Monoclinic Sr2BiAsO2Te3 from first principles

This crystal was built from Sr2Bi2O2Te3 (C2/m; itself a constructed crystal) by replacing 50% of the Bi by Sb in an ordered pattern, then replacing Sb by As.

VASP relaxed the cell in HSE06, with PBE PAW potentials (O, As, Sr_sv, Te_GW, Bi_d), a 520 eV cutoff, Gaussian smearing of 0.02 eV, 25% exact exchange screened at 0.2 1/Å, and energies, forces and stresses corrected to twice the k-points along each axis by r2SCAN's change. A copy was also relaxed with r2SCAN (VASP) and the machine-learned potential SevenNet-l3i5.

Computing times, on virtual CPUs of a shared AMD EPYC server
Method | k-points | One run
HSE06 (VASP) | 3×3×3 | 8.2 min on 16 CPUs
r2SCAN (VASP) | 6×6×6 | 3.6 min on 8 CPUs
r2SCAN+rVV10 (VASP) | 6×6×6 | 12 min on 2 CPUs
mTASK (VASP) | 6×6×6 | 9 min on 2 CPUs
HSE12s (VASP) | 3×3×3 | 4.2 min on 16 CPUs
SevenNet-l3i5 | n/a | under 1 s on 1 CPU
One run is the wall time to compute the 9-atom cell from scratch, at fixed geometry with those k-points, plus any analysis of its bands, orbitals and charges, which differs between methods. Semilocal runs correct the energies, forces and stresses of HSE06 (VASP) for a coarse k-mesh, and a single run's time leaves them out.

Spin-orbit coupling is left out of the properties listed below, though the crystal holds Bi and Te. The HSE06 k-mesh is coarse, which can put its gap about 0.1 eV off.

Property | Method and value
Band gap (eV) | HSE06 gives 1.15, r2SCAN gives 0.89
Formation energy (eV/atom) | HSE06 gives −1.401, r2SCAN gives −1.495, SevenNet-l3i5 gives −1.344
Volume per atom (Å³) | HSE06 gives 27.31, r2SCAN gives 27.30, SevenNet-l3i5 gives 27.67
Bulk modulus (GPa) | SevenNet-l3i5 gives 23

In HSE06 the gap is indirect.

At 0 K, SevenNet-l3i5 finds no imaginary vibration in a supercell of 18 atoms.

The crystal is monoclinic (Cm). Its primitive cell in POSCAR format:
Sr2BiAsO2Te3
1.0
0 -4.1894 0
-7.1236 2.0947 0.0951
-2.0149 2.0947 -8.2078
O Sr Te As Bi
2 2 3 1 1
Direct
0.6912 0.033 0.3495
0.316 0.9878 0.6442
0.8908 0.1796 0.602
0.1235 0.8341 0.4129
0.0054 0.0029 0.0079
0.6227 0.5473 0.6982
0.3457 0.4355 0.256
0.6901 0.2124 0.1678
0.3145 0.7674 0.8615